Relaxed structures: Pb4SrTe5

Biaxial strain was applied to Pb4SrTe5 in the (0001) plane. Positive strain is tensile. Indices refer to the conventional cell of the ordered crystal (R-3m). On the cubic axes of the simpler crystal in which Sr and Pb aren't told apart, (0001) is of the type {111}. The atoms and the rest of the lattice relaxed, so that the only stress is the imposed one.

Pb4SrTe5 (R-3m), -1.6% biaxial strain in the (0001) plane, relaxed in r2SCAN (VASP):
{"group": "R-3m", "cell": {"a": 4.575, "c": 57.927}, "sites": [["Pb", "6c", 0, 0, 0.1996], ["Pb", "6c", 0, 0, 0.4012], ["Sr", "3a", 0, 0, 0], ["Te", "3b", 0, 0, 0.5], ["Te", "6c", 0, 0, 0.1009], ["Te", "6c", 0, 0, 0.2987]]}

Pb4SrTe5 (R-3m), -1.6% biaxial strain in the (0001) plane, relaxed in PBEsol (VASP):
{"group": "R-3m", "cell": {"a": 4.509, "c": 57.225}, "sites": [["Pb", "6c", 0, 0, 0.1996], ["Pb", "6c", 0, 0, 0.4012], ["Sr", "3a", 0, 0, 0], ["Te", "3b", 0, 0, 0.5], ["Te", "6c", 0, 0, 0.1009], ["Te", "6c", 0, 0, 0.2986]]}

Pb4SrTe5 (R-3m), -0.8% biaxial strain in the (0001) plane, relaxed in r2SCAN (VASP):
{"group": "R-3m", "cell": {"a": 4.613, "c": 57.469}, "sites": [["Pb", "6c", 0, 0, 0.1996], ["Pb", "6c", 0, 0, 0.4012], ["Sr", "3a", 0, 0, 0], ["Te", "3b", 0, 0, 0.5], ["Te", "6c", 0, 0, 0.1009], ["Te", "6c", 0, 0, 0.2986]]}

Pb4SrTe5 (R-3m), -0.8% biaxial strain in the (0001) plane, relaxed in PBEsol (VASP):
{"group": "R-3m", "cell": {"a": 4.546, "c": 56.741}, "sites": [["Pb", "6c", 0, 0, 0.1996], ["Pb", "6c", 0, 0, 0.4013], ["Sr", "3a", 0, 0, 0], ["Te", "3b", 0, 0, 0.5], ["Te", "6c", 0, 0, 0.1009], ["Te", "6c", 0, 0, 0.2985]]}

Pb4SrTe5 (R-3m), +0.8% biaxial strain in the (0001) plane, relaxed in r2SCAN (VASP):
{"group": "R-3m", "cell": {"a": 4.687, "c": 56.553}, "sites": [["Pb", "6c", 0, 0, 0.1996], ["Pb", "6c", 0, 0, 0.4013], ["Sr", "3a", 0, 0, 0], ["Te", "3b", 0, 0, 0.5], ["Te", "6c", 0, 0, 0.1009], ["Te", "6c", 0, 0, 0.2986]]}

Pb4SrTe5 (R-3m), +0.8% biaxial strain in the (0001) plane, relaxed in PBEsol (VASP):
{"group": "R-3m", "cell": {"a": 4.619, "c": 55.768}, "sites": [["Pb", "6c", 0, 0, 0.1995], ["Pb", "6c", 0, 0, 0.4014], ["Sr", "3a", 0, 0, 0], ["Te", "3b", 0, 0, 0.5], ["Te", "6c", 0, 0, 0.101], ["Te", "6c", 0, 0, 0.2985]]}

Pb4SrTe5 (R-3m), +1.6% biaxial strain in the (0001) plane, relaxed in r2SCAN (VASP):
{"group": "R-3m", "cell": {"a": 4.724, "c": 56.089}, "sites": [["Pb", "6c", 0, 0, 0.1996], ["Pb", "6c", 0, 0, 0.4013], ["Sr", "3a", 0, 0, 0], ["Te", "3b", 0, 0, 0.5], ["Te", "6c", 0, 0, 0.1009], ["Te", "6c", 0, 0, 0.2986]]}

Pb4SrTe5 (R-3m), +1.6% biaxial strain in the (0001) plane, relaxed in PBEsol (VASP):
{"group": "R-3m", "cell": {"a": 4.656, "c": 55.277}, "sites": [["Pb", "6c", 0, 0, 0.1995], ["Pb", "6c", 0, 0, 0.4014], ["Sr", "3a", 0, 0, 0], ["Te", "3b", 0, 0, 0.5], ["Te", "6c", 0, 0, 0.101], ["Te", "6c", 0, 0, 0.2985]]}

Pb4SrTe5 (R-3m), +1.6% biaxial strain in the (0001) plane, other dimensions held, relaxed in r2SCAN (VASP):
{"group": "R-3m", "cell": {"a": 4.724, "c": 57.012}, "sites": [["Pb", "6c", 0, 0, 0.1996], ["Pb", "6c", 0, 0, 0.4013], ["Sr", "3a", 0, 0, 0], ["Te", "3b", 0, 0, 0.5], ["Te", "6c", 0, 0, 0.1009], ["Te", "6c", 0, 0, 0.2986]]}

Pb4SrTe5 (R-3m), +1.6% biaxial strain in the (0001) plane, other dimensions held, relaxed in PBEsol (VASP):
{"group": "R-3m", "cell": {"a": 4.656, "c": 56.255}, "sites": [["Pb", "6c", 0, 0, 0.1995], ["Pb", "6c", 0, 0, 0.4014], ["Sr", "3a", 0, 0, 0], ["Te", "3b", 0, 0, 0.5], ["Te", "6c", 0, 0, 0.101], ["Te", "6c", 0, 0, 0.2985]]}
